Relaxed surfaces of CuGa5Te8 (C2)

Miller indices refer to the conventional cell with roughly a = 8.4 Å, b = 11.8 Å, c = 8.4 Å, beta = 90.0°. A slab's termination, or an adsorbate's site, needn't be the most stable one. Unless it was free, the lattice is the bulk crystal's, which may come from another functional.

A (131) slab (4 Cu, 20 Ga and 32 Te atoms), relaxed in r2SCAN+rVV10 with the first 26 atoms held:
56
Lattice="11.0826 0 0 3.1799 11.4498 0 0 0 28.4051" pbc="T T F"
Te 8.561 8.502 11.338
Te 7.041 2.758 11.437
Te 3.352 3.792 12.196
Te 4.865 9.577 12.158
Cu 0 0 12.612
Ga 1.594 5.724 12.606
Te 10.267 4.761 13.144
Te 11.972 10.454 13.171
Ga 8.66 6.903 13.376
Ga 7.192 1.02 13.482
Te 4.674 0.142 13.689
Te 6.322 5.812 13.758
Ga 4.835 7.905 14.145
Ga 3.11 2.218 14.354
Te 0.651 1.451 14.617
Te 2.311 7.157 14.717
Te 8.037 2.526 15.437
Te 9.705 8.191 15.475
Cu 6.353 4.399 15.891
Ga 7.946 10.122 15.885
Te 5.537 9.16 16.423
Te 4.062 3.403 16.451
Ga 3.93 11.302 16.655
Ga 2.462 5.419 16.762
Te 11.026 4.541 16.968
Te 12.674 10.21 17.037
Te 6.892 3.25 7.617
Te 2.427 4.054 8.059
Ga 4.818 4.693 8.329
Te 9.042 4.804 8.67
Te 11.158 10.686 8.733
Te 5.587 7.099 8.782
Te 3.984 0.371 9.53
Ga 6.423 1.14 9.465
Cu 7.902 6.703 9.743
Ga 2.438 2.373 10.108
Te 11.104 1.373 10.371
Te 12.47 7.163 10.373
Ga 3.876 7.872 10.555
Ga 9.563 3.395 10.929
Ga 11.025 9.42 10.986
Ga 7.905 0.822 17.391
Ga 9.498 6.593 17.669
Te 6.953 5.98 17.84
Te 8.716 11.378 18.06
Te 1.656 0.928 18.823
Te 3.316 6.88 18.759
Cu 12.349 8.426 18.803
Ga 11.226 2.971 19.116
Ga 6.923 3.983 19.38
Te 8.716 2.122 19.633
Te 10.253 7.555 19.905
Ga 10.635 10.269 19.997
Ga 3.003 4.768 20.244
Te 4.971 3.26 20.812
Te 11.93 4.082 21.355

A (111) slab (2 Cu, 10 Ga and 16 Te atoms), relaxed in r2SCAN+rVV10 with the first 12 atoms held:
28
Lattice="7.244 0 0 2.3679 10.8366 0 0 0 23.7405" pbc="T T F"
Te 5.955 7.471 10.01
Te 1.231 2.089 10.094
Cu 2.376 4.328 10.571
Ga 7.187 9.749 10.568
Te 4.818 3.944 11.232
Te 2.45 9.352 11.31
Te 8.256 5.439 12.431
Te 3.462 0.026 12.553
Ga 4.914 2.211 13.164
Ga 2.271 7.537 13.277
Te 4.854 6.965 13.723
Te 7.332 1.523 13.817
Te 3.516 9.63 7.045
Te 5.992 4.165 7.164
Te 4.889 0.38 8.335
Ga 2.281 0.651 8.33
Te 2.556 5.77 8.372
Ga 7.277 5.963 8.376
Ga 3.445 8.115 9.154
Ga 5.997 2.644 9.295
Ga 1.138 3.839 14.517
Ga 6.072 9.226 14.752
Te 3.561 3.015 15.389
Ga 5.141 5.073 15.429
Te 8.493 8.523 15.432
Cu 2.769 10.495 15.436
Te 4.933 10.411 16.64
Te 7.285 4.766 16.703

A (11-1) slab (2 Cu, 10 Ga and 16 Te atoms), relaxed in r2SCAN+rVV10 with the first 12 atoms held:
28
Lattice="7.244 0 0 -2.3829 10.8234 0 0 0 23.6819" pbc="T T F"
Te 3.717 9.905 9.94
Te 1.204 4.404 9.96
Ga 2.539 2.113 10.439
Ga 4.764 7.617 10.552
Te 4.956 2.615 11.245
Te 0.103 7.938 11.203
Te 3.505 6.366 12.437
Te 1.087 1.074 12.456
Ga 0.061 9.729 13.147
Cu 4.869 4.32 13.151
Te 0.067 4.89 13.661
Te 2.568 10.376 13.686
Te 6.116 2.301 6.89
Te 1.14 7.664 7.11
Cu -0.013 0.535 8.248
Te 2.492 0.642 8.298
Ga 2.45 5.892 8.302
Te 5.015 6.09 8.351
Ga 5.945 3.611 8.989
Ga 1.291 9.3 9.159
Ga 3.724 8.018 14.439
Ga 1.336 2.726 14.556
Ga 0.496 6.705 15.334
Ga 5.158 1.465 15.404
Te 3.697 3.526 15.377
Te -1.105 8.786 15.359
Te 0.135 1.617 16.592
Te 2.605 7.164 16.639

A (001) slab (2 Cu, 10 Ga and 16 Te atoms), relaxed in r2SCAN+rVV10 with the first 14 atoms held:
28
Lattice="7.244 0 0 -2.3754 6.8435 0 0 0 29.1308" pbc="T T F"
Te -0.082 2.595 11.285
Ga 2.425 3.421 11.446
Ga -2.279 6.767 11.446
Te 2.383 6.06 11.608
Te 3.657 2.412 13.564
Ga -1.132 3.505 13.57
Te -1.019 6.095 13.607
Te 2.419 6.078 15.524
Ga 2.322 3.486 15.643
Cu 4.861 6.833 15.643
Te -0.095 2.544 15.763
Te 3.775 2.577 17.722
Te -1.239 5.787 17.68
Ga 1.171 6.742 17.716
Te -0.038 2.489 6.631
Te 2.382 6.103 7.136
Ga 1.89 3.593 7.663
Cu 6.998 0.307 7.759
Te 3.773 2.648 9.305
Te -1.217 5.777 9.288
Ga 1.162 6.822 9.329
Te -0.029 2.562 19.643
Ga 2.479 3.416 19.87
Ga -2.304 6.733 19.853
Te 2.354 6.051 20.031
Ga 5.689 3.684 21.448
Te 3.571 2.415 21.996
Te -1.131 6.083 22.085

A (13-1) slab (4 Cu, 20 Ga and 32 Te atoms), relaxed in r2SCAN+rVV10 with the first 26 atoms held:
56
Lattice="11.0923 0 0 -3.1674 11.4343 0 0 0 28.6049" pbc="T T F"
Te 10.298 1.136 11.359
Te 8.707 6.971 11.395
Ga -0.784 9.116 11.632
Ga 0.755 3.187 11.699
Te 3.229 2.397 11.941
Te 1.631 8.01 11.946
Cu 4.736 4.391 12.488
Ga 3.148 10.108 12.482
Te 7.167 3.709 12.903
Te 5.637 9.322 12.938
Te -0.188 4.702 13.692
Te -1.766 10.32 13.728
Ga 3.073 0.851 14.022
Ga 1.623 6.605 14.232
Te 3.942 5.528 14.64
Te 2.35 11.362 14.676
Ga 7.119 2.073 14.913
Ga 5.49 7.579 14.979
Te 9.534 0.967 15.227
Te 7.964 6.788 15.221
Ga -0.041 3.065 15.763
Cu -1.621 8.783 15.769
Te 2.448 2.279 16.219
Te 0.811 8.1 16.183
Te 6.137 3.277 17.009
Te 4.547 9.093 16.972
Te -1.65 7.081 7.035
Te 2.454 8.307 7.513
Ga -0.006 8.686 8.091
Te 6.379 9.241 8.555
Ga 3.905 9.866 8.867
Te 7.293 4.075 8.973
Ga 9.491 5.683 9.23
Te 0.738 4.678 9.543
Te -0.717 10.708 9.536
Cu 7.867 10.935 9.627
Te 5.072 5.512 10.201
Te 6.136 0.32 10.388
Ga 6.294 7.802 10.796
Ga 7.979 2.269 10.914
Ga 7.801 5.311 17.399
Ga 6.335 11.025 17.51
Ga 2.388 0.196 17.84
Te -0.848 4.285 17.957
Te -2.485 9.773 18.001
Ga 0.848 6.356 18.158
Cu 6.657 1.387 18.573
Te 3.116 5.229 18.602
Ga 4.689 7.229 18.969
Te 4.511 0.274 19.307
Te 8.865 0.903 19.607
Te 7.104 6.522 19.581
Ga 1.691 9.258 20.058
Te -0.234 7.654 20.165
Ga 6.55 9.935 20.965
Te 3.936 8.626 21.108

A (22-1) slab (4 Cu, 20 Ga and 32 Te atoms), relaxed in r2SCAN+rVV10 with the first 21 atoms held:
56
Lattice="7.244 0 0 -2.3904 18.121 0 0 0 27.8709" pbc="T T F"
Te 1.079 7.448 11.939
Ga 2.436 5.173 11.964
Ga 4.757 14.262 12.034
Te 3.709 16.628 12.119
Ga 5.993 3.173 12.685
Te 4.943 5.633 12.668
Te 0.096 14.378 12.75
Ga 2.539 1.26 13.484
Te 3.498 12.513 13.47
Cu 4.861 10.349 13.553
Te 1.204 3.591 13.696
Te 0.06 10.744 14.207
Te 4.956 1.504 14.401
Ga 1.307 8.463 14.417
Ga 0.054 15.522 15.134
Te -1.304 17.797 15.109
Ga 4.764 6.49 15.204
Te 3.717 8.856 15.289
Te 2.56 15.982 15.838
Te 0.103 6.606 15.92
Ga 3.61 13.522 15.855
Te -0.852 10.271 6.994
Te 6.142 5.898 7.615
Cu 0.087 8.069 7.657
Te 2.503 8.622 7.808
Te 1.07 15.249 8.746
Ga 4.088 6.892 8.986
Ga 0.09 4.386 9.305
Ga -1.325 10.852 9.399
Ga 2.256 13.136 9.425
Te 2.702 4.465 9.459
Te 4.838 13.335 9.456
Te 6.005 2.328 10.187
Ga 2.349 9.196 10.352
Te 0.971 11.371 10.799
Cu 0.094 0.3 10.9
Te 2.583 0.478 10.972
Te 4.837 9.151 11.146
Ga 1.273 16.203 11.186
Te 3.496 4.732 16.603
Ga 0.156 11.536 16.732
Cu 4.775 2.533 16.778
Te -1.168 13.927 16.835
Te 0.008 2.909 17.259
Ga 1.279 0.637 17.649
Te 2.536 12.009 17.614
Ga 2.744 17.296 18.065
Ga 0.138 7.959 18.274
Te -1.262 10.107 18.341
Te 3.653 1.149 18.648
Ga 3.555 5.904 18.953
Te 2.536 8.258 19.124
Te 4.963 17.085 19.245
Ga 0.385 4.299 19.362
Te 6.039 6.253 19.956
Te 2.523 4.167 20.665

A (021) slab (3 Cu, 15 Ga and 24 Te atoms), relaxed in r2SCAN+rVV10 with the first 14 atoms held:
42
Lattice="8.3986 0 0 4.1864 10.2614 0 0 0 27.8069" pbc="T T F"
Te 2.067 4.205 11.958
Te 6.319 4.469 12.144
Ga 10.599 6.87 12.142
Ga 4.193 3.437 13.331
Te 4.301 0.791 13.412
Te 8.209 0.781 13.352
Ga 8.392 3.362 13.437
Te 6.355 7.661 14.412
Ga 1.986 0 14.526
Te 10.417 7.857 14.549
Ga 4.186 6.94 15.646
Te 4.085 4.256 15.849
Te 8.575 4.315 15.838
Cu 8.386 6.866 15.751
Te 6.114 7.369 7.165
Te 10.067 7.854 7.292
Ga 7.586 9.424 7.917
Te 3.984 4.282 8.39
Te 8.472 3.999 8.617
Ga 8.258 6.508 8.603
Ga 3.861 6.871 8.629
Te 2.201 0.87 9.579
Te 6.394 0.864 9.552
Ga 6.145 3.486 9.634
Ga 4.316 0.04 10.867
Cu 0.077 0.056 10.869
Te 4.352 7.75 11.009
Te 8.259 7.632 11.106
Te 6.246 0.799 16.733
Ga 6.381 3.455 16.888
Te 2.111 1.028 16.991
Ga 8.338 0.067 18.176
Te 8.061 7.728 18.176
Te 4.238 7.644 18.261
Ga 4.253 0.081 18.387
Ga 10.264 6.703 18.789
Te 6.321 4.501 19.317
Ga 8.429 3.149 19.905
Cu 4.4 3.051 19.978
Te 2.259 4.445 19.972
Te 8.443 0.742 20.664
Te 4.225 0.752 20.806

A (131) slab (4 Cu, 20 Ga and 32 Te atoms), relaxed in r2SCAN+rVV10 with the first 23 atoms held:
56
Lattice="11.0826 0 0 3.1799 11.4498 0 0 0 26.6564" pbc="T T F"
Ga 6.324 1.325 10.857
Cu 7.91 7.051 10.863
Te 3.914 0.362 11.395
Te 5.62 6.055 11.423
Ga 2.308 2.505 11.628
Ga 4.019 8.071 11.734
Te 12.584 7.193 11.94
Te 11.052 1.413 12.009
Ga 9.565 3.507 12.396
Ga 11.02 9.269 12.606
Te 8.561 8.502 12.869
Te 7.041 2.758 12.968
Te 3.352 3.792 13.726
Te 4.865 9.577 13.689
Cu 0 0 14.142
Ga 1.594 5.724 14.137
Te 10.267 4.761 14.674
Te 11.972 10.454 14.702
Ga 8.66 6.903 14.907
Ga 7.192 1.02 15.013
Te 4.674 0.142 15.219
Te 6.322 5.812 15.288
Ga 4.835 7.905 15.675
Te 3.118 0.628 6.955
Te 4.742 6.289 7.074
Te 10.217 1.772 7.492
Te 11.777 7.582 7.56
Cu 1.519 2.194 8.087
Ga 3.15 7.929 8.131
Te 6.263 2.744 8.64
Te 7.812 8.413 8.657
Ga 8.852 3.306 8.814
Ga 10.235 9.109 8.876
Ga 6.447 10.679 8.982
Ga 4.702 4.861 9.271
Te 2.215 4.1 9.603
Te 3.884 9.835 9.732
Te 9.623 5.186 10.424
Te 11.329 10.873 10.46
Ga 3.175 2.224 15.896
Te 0.64 1.576 16.125
Te 2.266 7.227 16.231
Te 8.007 2.534 16.998
Te 9.675 8.179 17.007
Cu 6.353 4.542 17.515
Ga 7.923 10.16 17.461
Ga 3.778 11.045 17.678
Ga 2.124 5.151 17.82
Te 5.514 9.114 18.008
Te 4.04 3.461 18.052
Ga 7.772 0.474 18.503
Ga 9.114 6.221 18.67
Te 12.872 10.354 19.098
Te 11.141 4.705 19.185
Te 8.743 11.301 19.621
Te 6.98 5.681 19.734

A (13-2) slab (4 Cu, 20 Ga and 32 Te atoms), relaxed in r2SCAN+rVV10 with the first 25 atoms held:
56
Lattice="11.0826 0 0 -1.615 13.8181 0 0 0 24.2576" pbc="T T F"
Te 7.021 0.343 10.024
Te 9.288 3.573 10.03
Te 0.906 6.941 10.063
Cu 3.115 13.064 10.339
Ga 9.53 6.215 10.425
Ga 0.808 9.515 10.357
Te -1.559 13.731 11.197
Te 2.373 3.567 11.385
Te 4.603 6.769 11.405
Te 7.157 10.291 11.478
Ga 4.633 9.358 11.61
Ga -0.036 2.508 11.693
Ga 7.006 12.967 11.677
Te 6.319 3.266 12.564
Te 8.578 6.875 12.741
Te -0.237 10.105 12.747
Te 2.464 13.473 12.781
Ga 3.98 2.228 13.074
Cu 6.288 5.778 13.057
Ga 0.005 12.747 13.142
Te 1.614 6.445 13.914
Te 3.931 10.099 14.103
Te 6.16 13.301 14.122
Te 10.329 3.005 14.195
Ga 7.806 2.072 14.327
Te 10.25 0.648 6.861
Te 1.762 4.014 7.124
Te 6.433 10.853 7.19
Te 3.868 7.905 7.465
Ga -0.322 2.839 7.998
Cu 2.078 6.347 7.961
Ga 6.816 13.179 8.094
Te 5.634 3.883 8.479
Te 7.972 7.186 8.488
Te 3.195 0.238 8.561
Te -0.697 10.806 8.685
Ga 3.35 2.749 8.954
Ga 5.425 6.425 8.955
Ga 8.028 9.814 8.964
Te 3.185 10.5 9.759
Ga 10.22 5.669 14.334
Ga 1.529 8.965 14.321
Ga 5.608 8.388 15.202
Cu 8.058 12.078 15.202
Te 2.991 2.724 15.484
Te -0.969 13.412 15.506
Te 5.579 5.964 15.591
Te 7.429 9.951 16.314
Ga 4.966 1.463 16.506
Ga 2.835 5.579 16.47
Ga 9.459 8.43 16.477
Ga 0.943 12.082 16.542
Te 7.252 2.462 16.87
Te 9.553 5.968 16.852
Te 0.782 9.484 16.889
Te 3.139 12.894 17.453

A (13-1) slab (4 Cu, 20 Ga and 32 Te atoms), relaxed in r2SCAN+rVV10 with the first 23 atoms held:
56
Lattice="11.0923 0 0 -3.1674 11.4343 0 0 0 26.63" pbc="T T F"
Ga 7.98 2.214 10.951
Te 10.298 1.136 11.359
Te 8.707 6.971 11.395
Ga -0.784 9.116 11.632
Ga 0.755 3.187 11.699
Te 3.229 2.397 11.941
Te 1.631 8.01 11.946
Cu 4.736 4.391 12.488
Ga 3.148 10.108 12.482
Te 7.167 3.709 12.903
Te 5.637 9.322 12.938
Te -0.188 4.702 13.692
Te -1.766 10.32 13.728
Ga 3.073 0.851 14.022
Ga 1.623 6.605 14.232
Te 3.942 5.528 14.64
Te 2.35 11.362 14.676
Ga 7.119 2.073 14.913
Ga 5.49 7.579 14.979
Te 9.534 0.967 15.227
Te 7.964 6.788 15.221
Ga -0.041 3.065 15.763
Cu -1.621 8.783 15.769
Te -0.087 1.474 6.933
Te -1.507 7.089 6.975
Te 2.468 8.487 7.367
Te 4.027 2.731 7.584
Ga 1.501 2.983 8.02
Ga 0.03 8.815 8.055
Te 7.917 3.596 8.613
Te 6.455 9.444 8.586
Ga 3.951 9.949 8.8
Ga 5.425 4.319 8.966
Cu 11.046 0.122 9.124
Ga 9.455 5.725 9.155
Te -0.752 10.72 9.57
Te 0.875 4.933 9.69
Te 6.111 0.317 10.386
Te 4.495 6.081 10.516
Ga 6.329 7.946 10.745
Te 2.46 2.283 16.208
Te 0.83 8.162 16.168
Te 6.122 3.306 16.962
Te 4.554 9.118 16.953
Ga 7.823 5.264 17.355
Ga 6.358 11.134 17.647
Ga 1.01 6.133 17.714
Ga 2.554 0.172 17.834
Te -0.808 4.245 18.022
Te -2.456 9.861 17.968
Cu 6.497 1.329 18.472
Ga 4.906 7.087 18.541
Te 1.533 11.118 18.931
Te 2.972 5.565 19.206
Te 8.705 1.002 19.601
Te 7.107 6.418 19.58

A (132) slab (4 Cu, 20 Ga and 32 Te atoms), relaxed in r2SCAN+rVV10 with the first 24 atoms held:
56
Lattice="11.0923 0 0 1.6429 13.8148 0 0 0 24.2776" pbc="T T F"
Te 5.53 1.48 9.968
Te 3.335 4.747 10.027
Te 11.85 8.054 10.168
Ga 7.848 0.433 10.449
Cu 3.189 7.279 10.364
Ga 11.898 10.634 10.414
Te 1.507 1.01 11.274
Te 10.311 4.691 11.434
Te 8.113 7.919 11.429
Te 5.477 11.42 11.477
Ga 1.663 3.577 11.633
Ga 3.981 0.282 11.667
Ga 7.966 10.544 11.717
Te 6.294 4.354 12.561
Te 3.983 8.015 12.683
Te 1.788 11.282 12.742
Te 8.661 0.774 12.884
Cu 0 0 13.079
Ga 8.709 3.354 13.129
Ga 6.302 6.968 13.165
Te 11.053 7.545 13.989
Te 4.924 0.64 14.145
Te 8.764 11.226 14.15
Te 2.288 4.141 14.192
Te 2.479 1.548 6.953
Te 10.955 4.924 7.191
Te 8.624 8.63 7.182
Te 6.353 11.884 7.216
Cu 4.351 0.308 8.074
Ga 2.033 3.696 8.084
Ga 10.618 7.38 8.069
Te 4.647 8.264 8.51
Te 9.477 1.313 8.616
Te 6.968 4.852 8.657
Te 2.318 11.874 8.688
Ga 7.083 7.425 8.939
Ga 4.71 10.869 8.927
Ga 9.289 3.833 9.094
Te 9.466 11.622 9.858
Ga 11.196 10.092 14.314
Ga 4.79 3.242 14.427
Ga 2.468 6.786 14.423
Cu 9.265 6.373 15.265
Ga 6.935 9.712 15.251
Te 0.975 0.742 15.369
Te 9.674 3.904 15.528
Te 4.896 11.236 15.561
Te 6.982 7.218 15.741
Ga 3.121 9.651 16.446
Ga 7.665 2.615 16.515
Ga 11.865 13.338 16.479
Ga 3.541 0.298 16.695
Te 5.395 3.683 16.929
Te 3.101 7.203 16.949
Te 11.851 10.719 16.892
Te 7.921 0.21 17.321

A (24-1) slab (5 Cu, 25 Ga and 40 Te atoms), relaxed in r2SCAN+rVV10 with the first 31 atoms held:
70
Lattice="11.0923 0 0 1.5683 16.1623 0 0 0 27.798" pbc="T T F"
Te 8.707 7.269 11.384
Te 1.631 8.399 11.712
Te 6.168 0.548 11.772
Ga 3.148 10.562 11.812
Ga 7.98 2.522 11.915
Ga 0.755 3.627 12.449
Te 5.637 9.885 12.418
Te 10.298 1.549 12.533
Te 3.229 2.902 12.847
Ga 10.998 13.007 12.877
Cu 4.736 4.966 12.978
Te 9.326 11.023 12.988
Te 7.167 4.382 13.522
Ga 3.952 14.385 13.502
Te 2.35 12.235 13.705
Te 6.366 13.365 14.033
Te 10.904 5.514 14.093
Ga 7.884 15.528 14.133
Ga 1.623 7.488 14.236
Te 10.373 14.851 14.739
Ga 5.49 8.593 14.77
Te 3.942 6.515 14.854
Ga 3.073 1.811 15.198
Te 7.964 7.868 15.168
Cu 9.471 9.932 15.299
Te 2.969 15.989 15.309
Ga 7.119 3.188 15.823
Te 11.903 9.348 15.843
Te 5.517 1.039 16.026
Te 9.534 2.168 16.354
Te 4.547 10.48 16.414
Te 9.451 6.467 7.097
Te 2.481 7.745 7.302
Ga 11.114 8.214 7.829
Te 6.417 8.981 8.195
Ga 3.909 9.541 8.341
Te 10.434 10.497 8.84
Cu 7.936 10.877 8.815
Te 7.184 13.272 8.978
Te 3.077 11.729 9.431
Ga 9.491 5.539 9.537
Te 7.31 3.905 9.619
Te 0.733 4.604 10.014
Te 11.197 13.999 10.422
Te 5.076 5.582 10.491
Ga 8.715 14.624 10.519
Ga 6.294 7.938 10.635
Ga 5.159 13.052 10.72
Cu 1.617 15.837 11.145
Ga 10.307 9.378 11.225
Te 4.088 15.507 11.163
Ga 11.11 4.207 16.418
Ga 6.367 12.402 16.576
Ga 10.32 13.082 16.72
Te 2.415 3.466 17.095
Cu 3.501 14.435 17.211
Te 8.636 11.296 17.335
Ga 7.783 6.78 17.57
Te 6.199 4.729 17.694
Ga 0.829 7.954 18.086
Te 1.352 13.483 18.136
Te 10.243 5.912 18.295
Te 5.717 14.177 18.295
Te 3.149 6.971 18.691
Ga 4.692 9.022 18.731
Te 7.132 8.525 19.414
Ga 1.695 11.232 19.364
Te 10.904 9.649 19.833
Ga 6.522 12.072 20.13
Te 3.925 10.819 20.548

A (331) slab (5 Cu, 25 Ga and 40 Te atoms), relaxed in r2SCAN+rVV10 with the first 29 atoms held:
70
Lattice="7.244 0 0 2.353 26.103 0 0 0 27.1294" pbc="T T F"
Ga 4.914 0.921 11.39
Ga 2.264 13.934 11.531
Te 8.248 11.673 11.61
Te 5.815 24.779 11.719
Ga 1.124 2.926 11.917
Ga 6.051 15.979 12.104
Te 4.846 13.592 12.171
Te 0.088 0.558 12.267
Ga 4.812 4.952 12.558
Cu 2.361 18.003 12.562
Te 3.58 2.644 12.974
Te 8.46 15.763 13.035
Te 4.803 17.919 13.322
Te 7.319 4.891 13.398
Ga 4.907 9.021 13.591
Ga 2.256 22.034 13.732
Te 8.241 19.773 13.811
Te 3.455 6.776 13.92
Ga 1.117 11.026 14.118
Ga 6.043 24.079 14.305
Te 4.839 21.692 14.371
Te 7.324 8.658 14.467
Cu 0 0 14.763
Ga 4.804 13.053 14.759
Te 3.572 10.744 15.175
Te 8.453 23.863 15.236
Te 4.795 26.02 15.523
Te 7.311 12.991 15.598
Ga 4.899 17.121 15.792
Ga 5.63 0.036 6.844
Te 3.397 21.552 7.218
Ga 4.571 23.754 7.749
Te 7.15 23.519 7.782
Te 3.273 25.844 8.226
Cu 2.383 1.66 8.776
Te 4.853 1.801 8.962
Te 0.943 3.663 9.392
Te 1.214 8.059 9.454
Te 5.974 16.555 9.546
Ga 3.45 20.875 9.695
Te 4.919 5.43 9.905
Ga 2.294 5.77 9.908
Te 2.505 18.444 9.968
Ga 7.22 18.714 9.973
Ga 7.21 22.993 10.331
Ga 6.035 7.762 10.378
Cu 2.412 9.75 10.852
Te 5.888 20.747 10.885
Te 4.87 9.92 11.085
Te 2.456 22.865 11.173
Te 5.853 1.764 15.959
Ga 7.085 4.022 16.004
Te 3.614 14.84 16.225
Ga 8.368 19.121 16.347
Te 7.408 16.69 16.393
Te 2.449 3.778 16.464
Ga 3.644 6.209 16.642
Cu 7.635 7.676 16.738
Ga 4.862 21.163 16.999
Te 3.601 18.831 17.371
Te 6.083 5.875 17.517
Te 2.514 8.056 17.914
Te 7.276 20.883 17.903
Ga 4.847 24.979 17.946
Te 3.481 22.84 18.404
Ga 5.881 1.041 18.483
Ga 2.7 2.607 18.763
Te 7.246 24.795 18.885
Te 1.117 0.731 19.505
Te 4.833 2.908 20.03

A (221) slab (4 Cu, 20 Ga and 32 Te atoms), relaxed in r2SCAN+rVV10 with the first 21 atoms held:
56
Lattice="7.244 0 0 2.3605 18.1368 0 0 0 27.8801" pbc="T T F"
Ga 4.914 1.323 11.942
Cu 2.368 10.364 12.011
Te 5.822 17.192 11.996
Te 1.224 8.083 12.208
Ga 1.124 3.249 12.708
Te 7.332 0.856 12.768
Te 4.81 10.188 12.755
Te 8.248 11.969 13.464
Ga 4.812 5.183 13.59
Te 3.58 2.841 13.723
Ga 2.264 14.223 13.66
Te 4.846 13.806 14.254
Te 7.319 5.02 14.416
Ga 6.051 16.184 14.477
Ga 4.907 9.097 15.109
Cu 0 0 15.178
Te 3.455 6.828 15.163
Te 8.46 15.856 15.375
Te 7.324 8.63 15.935
Ga 8.361 11.023 15.875
Te 4.803 17.962 15.922
Te 3.427 14.472 7.149
Ga 5.695 0.713 7.533
Te 1.211 0.722 7.898
Te 7.229 16.214 7.939
Ga 4.644 16.588 7.86
Te 5.98 9.293 8.792
Cu 2.435 2.352 9.352
Te 2.511 11.082 9.478
Ga 7.233 11.377 9.505
Ga 3.466 13.517 9.536
Te 4.899 2.356 9.556
Te 0.966 4.191 10.232
Ga 7.21 15.54 10.469
Te 5.89 13.235 10.717
Ga 2.34 6.242 10.924
Te 4.922 5.976 11.037
Te 2.475 15.336 11.21
Ga 5.999 8.435 11.254
Te 5.864 1.594 16.588
Ga 4.892 12.986 16.812
Ga 7.102 3.834 16.85
Te 3.588 10.607 16.864
Te 2.467 3.565 17.327
Te 7.305 12.603 17.64
Ga 3.701 5.966 17.719
Cu 7.684 7.386 18.066
Ga 4.875 16.635 18.206
Te 3.502 14.455 18.412
Te 6.12 5.493 18.6
Ga 5.902 0.588 19.006
Te 7.267 16.35 19.133
Te 2.568 7.654 19.234
Ga 2.719 2.116 19.45
Te 1.141 0.159 19.974
Te 4.855 2.286 20.743

A (13-3) slab (5 Cu, 25 Ga and 40 Te atoms), relaxed in r2SCAN+rVV10 with the first 28 atoms held:
70
Lattice="13.9122 0 0 -5.0205 13.5874 0 0 0 25.0439" pbc="T T F"
Te 10.829 6.648 10.517
Te 8.41 13.488 10.451
Ga 10.863 0.156 10.698
Ga 8.153 6.845 10.68
Te 0.118 3.747 11.035
Te -2.471 10.47 11.032
Ga 11.462 4.112 11.169
Ga 8.845 11.085 11.31
Te 3.04 1.209 11.533
Te 0.474 7.895 11.551
Te 3.796 5.25 11.911
Te 1.38 12.088 11.893
Cu 1.298 5.604 12.341
Ga -1.209 12.393 12.337
Te 7.124 2.703 12.652
Te 4.522 9.45 12.719
Ga 4.556 2.958 12.899
Ga 1.846 9.647 12.881
Te 7.723 6.549 13.236
Te 5.135 13.272 13.234
Ga 5.155 6.914 13.37
Ga 7.559 0.3 13.511
Te 10.645 4.011 13.734
Te 8.079 10.697 13.753
Te 0.093 1.303 14.094
Te -2.511 8.052 14.113
Ga 11.417 1.607 14.539
Cu 8.903 8.406 14.543
Te -3.245 9.27 7.06
Te -2.608 13.338 7.434
Te 12.584 2.427 7.474
Te 0.19 6.553 7.519
Te 3.074 3.815 8.053
Cu 0.154 0.577 8.156
Ga -2.133 7.364 8.222
Te 0.735 10.794 8.179
Ga -1.838 11.017 8.442
Te 6.313 1.043 8.54
Ga 0.551 4.063 8.518
Te 3.906 7.887 8.662
Ga 3.791 1.463 8.909
Te 6.962 5.114 9.199
Ga 1.433 8.459 9.151
Te 4.404 12.11 9.296
Te 10.298 2.475 9.439
Te 7.643 9.302 9.715
Cu 7.063 2.77 10.112
Ga 5.019 9.723 10.095
Te 0.851 5.64 14.94
Te -1.703 12.352 14.98
Ga 1.479 3.212 15.095
Ga -1.021 9.845 15.066
Ga -4.375 12.403 15.068
Ga -1.752 5.726 15.156
Te 3.905 2.551 15.471
Te 1.438 9.29 15.496
Te 4.427 6.871 15.931
Te 6.895 0.046 16.001
Cu 2.754 11.325 16.12
Te 7.517 3.894 16.348
Ga 6.115 8.613 16.689
Ga 8.999 5.791 17.048
Te 11.001 1.534 17.122
Te 8.589 8.335 17.19
Ga 6.674 12.648 17.207
Te 4.895 10.806 17.335
Ga 4.955 4.443 17.54
Te 11.459 5.43 17.625
Te 9.122 12.18 17.615
Ga 8.194 1.608 17.959

A (31-1) slab (4 Cu, 20 Ga and 32 Te atoms), relaxed in r2SCAN+rVV10 with the first 23 atoms held:
56
Lattice="11.0826 0 0 0.0649 14.4851 0 0 0 26.125" pbc="T T F"
Te 4.674 1.035 11.14
Te 4.764 8.317 11.219
Te 8.709 7.315 11.91
Te 8.792 0.084 11.95
Ga 8.007 4.72 12.079
Ga 7.905 12.168 12.134
Te 1.75 13.28 12.314
Te 1.795 6.046 12.385
Ga 0.75 3.599 12.661
Ga 0.904 10.87 12.849
Te 5.446 12.081 12.94
Te 5.483 4.92 13
Ga 4.766 2.401 13.402
Cu 4.795 9.649 13.403
Te 9.469 10.685 13.732
Te 9.494 3.481 13.811
Te 2.357 2.48 14.502
Te 2.504 9.734 14.542
Ga 1.553 7.333 14.727
Ga 1.719 14.369 14.671
Te 6.48 8.444 14.906
Te 6.525 1.21 14.977
Ga 5.545 13.248 15.253
Te 3.912 8.154 7.328
Te 6.958 0.128 7.826
Te 6.574 7.293 7.753
Te 4.071 4.002 7.939
Ga 2.564 6.079 8.167
Te 0.059 6.181 8.382
Cu 6.242 5.008 8.694
Te 3.709 12.101 8.684
Ga 6.183 12.439 8.807
Ga 3.369 9.738 9.637
Te 8.084 3.663 9.678
Te 8.097 10.91 9.692
Ga 3.138 2.68 9.943
Ga 7.073 8.488 10.127
Ga 7.218 1.212 10.184
Te 0.611 2.529 10.232
Te 0.799 9.759 10.354
Ga 0.075 7.231 10.792
Cu 0.06 0.313 11.245
Ga 5.48 6.063 15.596
Te 10.204 7.182 15.628
Te 10.359 0.16 15.716
Cu 8.944 5.024 15.698
Ga 9.776 12.181 15.969
Te 3.037 6 16.39
Te 3.273 13.282 16.433
Te 7.259 12.246 17.048
Ga 4.944 2.599 17.068
Ga 6.923 9.671 17.062
Te 6.971 4.709 17.172
Ga 9.998 8.868 17.538
Te 0.245 10.998 17.674
Te 7.936 8.485 19.042
